Relaxed surfaces of GaAlTe5 (I-4)

Miller indices refer to the conventional cell with roughly a = 7.9 Å, c = 6.8 Å. A slab's termination, or an adsorbate's site, needn't be the most stable one. Unless it was free, the lattice is the bulk crystal's, which may come from another functional.

A (100) slab (4 Al, 4 Ga and 20 Te atoms), relaxed in r2SCAN+rVV10:
28
Lattice="6.8667 0 0 0 8.0357 0 0 0 29.2628" pbc="T T F"
Te 5.144 6.577 7.104
Te 1.72 1.405 7.215
Al 3.479 7.938 8.522
Ga 6.821 7.933 8.508
Te 1.719 3.927 8.875
Te 5.155 1.43 9.949
Te 1.709 6.719 10.11
Te 5.145 5.365 11.123
Te 1.718 2.558 11.286
Te 5.15 8.02 12.52
Ga 3.461 4.075 12.68
Al 6.84 4.079 12.678
Te 1.719 5.525 13.995
Te 5.154 2.624 14.098
Te 1.72 1.394 15.164
Te 5.152 6.529 15.268
Ga 0.028 7.979 16.583
Al 3.406 7.974 16.585
Te 1.717 4.033 16.743
Te 5.151 1.46 17.977
Te 1.712 6.689 18.14
Te 5.142 5.335 19.153
Te 1.721 2.588 19.313
Te 5.153 0.091 20.388
Al 0.045 4.116 20.741
Ga 3.387 4.12 20.755
Te 5.153 2.613 22.047
Te 1.71 5.476 22.159

A (110) slab (6 Al, 6 Ga and 30 Te atoms), relaxed in r2SCAN+rVV10 with the first 20 atoms held:
42
Lattice="6.6388 0 0 -0.4637 11.7543 0 0 0 31.3062" pbc="T T F"
Te 3.912 4.368 11.981
Te 0.36 10.245 11.981
Te 3.319 0 12.812
Te -0.232 5.877 12.812
Te 5.816 1.507 13.643
Te 2.265 7.384 13.643
Te 2.254 3.369 15.578
Te 5.342 9.246 15.578
Ga 0 0 15.653
Al 4.863 2.939 15.653
Te 5.695 5.449 15.728
Ga 3.088 5.877 15.653
Al 1.312 8.816 15.653
Te 2.144 11.326 15.728
Te 5.687 1.429 17.663
Te 2.136 7.306 17.663
Te 1.544 2.939 18.494
Te 4.631 8.816 18.494
Te 4.04 4.446 19.325
Te 0.489 10.323 19.325
Te 1.694 2.841 7.641
Te 0.45 10.374 7.873
Te 3.934 4.409 8.02
Te 3.897 8.409 9.846
Ga 1.348 8.917 9.837
Te 4.074 0.431 9.899
Te 0.44 6.355 9.886
Al -0.438 11.62 9.903
Ga 4.867 2.91 10.044
Al 3.039 6.022 10.081
Te 0.863 2.472 10.255
Te 3.994 0.461 21.05
Ga 1.356 8.672 21.22
Al 6.631 0.023 21.263
Te 0.789 2.503 21.404
Ga 4.84 3.067 21.404
Te 3.955 8.34 21.42
Al 3.058 5.783 21.461
Te 0.503 6.288 21.468
Te 0.455 10.293 23.298
Te 3.937 4.32 23.423
Te 3.196 0.054 23.669

A (101) slab (3 Al, 3 Ga and 15 Te atoms), relaxed in r2SCAN+rVV10 with the first 7 atoms held:
21
Lattice="6.6388 0 0 -1.7756 6.397 0 0 0 28.1432" pbc="T T F"
Te 4.504 3.475 12.35
Ga 5.327 0.997 12.765
Te 1.296 0.734 13.112
Te 2.007 3.521 14.071
Te 2.718 6.309 15.028
Al -1.312 6.044 15.376
Te -0.488 3.566 15.793
Te 0.833 6.253 6.853
Te 4.369 3.609 7.837
Ga 1.983 4.548 8.312
Te -1.344 6.363 8.629
Te 0.968 2.735 9.885
Al 3.583 2.421 10.091
Te 2.591 6.369 10.515
Te 1.422 0.622 17.652
Ga 0.463 4.571 18.055
Te 3.064 4.285 18.272
Te 5.308 0.69 19.571
Al 2.027 2.377 19.723
Te -0.315 3.401 20.312
Te 3.16 0.806 21.359

A (100) slab (6 Al, 6 Ga and 30 Te atoms), relaxed in r2SCAN+rVV10 with the first 14 atoms held:
42
Lattice="6.8667 0 0 0 8.0357 0 0 0 37.2985" pbc="T T F"
Te 1.715 1.368 15.166
Te 5.151 6.561 15.272
Ga 0 0 16.64
Al 3.433 0 16.64
Te 1.717 4.018 16.64
Te 5.151 1.475 18.009
Te 1.715 6.667 18.115
Te 5.149 5.386 19.183
Te 1.718 2.543 19.29
Te 5.15 0 20.658
Al 0 4.018 20.658
Ga 3.433 4.018 20.658
Te 1.718 5.492 22.026
Te 5.149 2.65 22.133
Te 5.141 6.569 7.112
Te 1.715 1.396 7.217
Al 3.478 7.937 8.527
Ga 6.815 7.932 8.515
Te 1.718 3.919 8.866
Te 5.151 1.437 9.944
Te 1.707 6.711 10.115
Te 5.144 5.384 11.114
Te 1.716 2.559 11.279
Te 5.148 0.005 12.537
Ga 3.471 4.072 12.66
Al 6.826 4.075 12.659
Te 1.718 5.515 14
Te 5.15 2.639 14.094
Te 1.717 1.378 23.204
Te 5.151 6.539 23.299
Ga 0.037 7.982 24.638
Al 3.393 7.978 24.64
Te 1.715 4.013 24.762
Te 5.15 1.459 26.02
Te 1.711 6.669 26.185
Te 5.141 5.343 27.184
Te 1.717 2.58 27.354
Te 5.151 0.098 28.433
Al 0.045 4.117 28.772
Ga 3.381 4.121 28.783
Te 5.149 2.622 30.081
Te 1.708 5.484 30.186
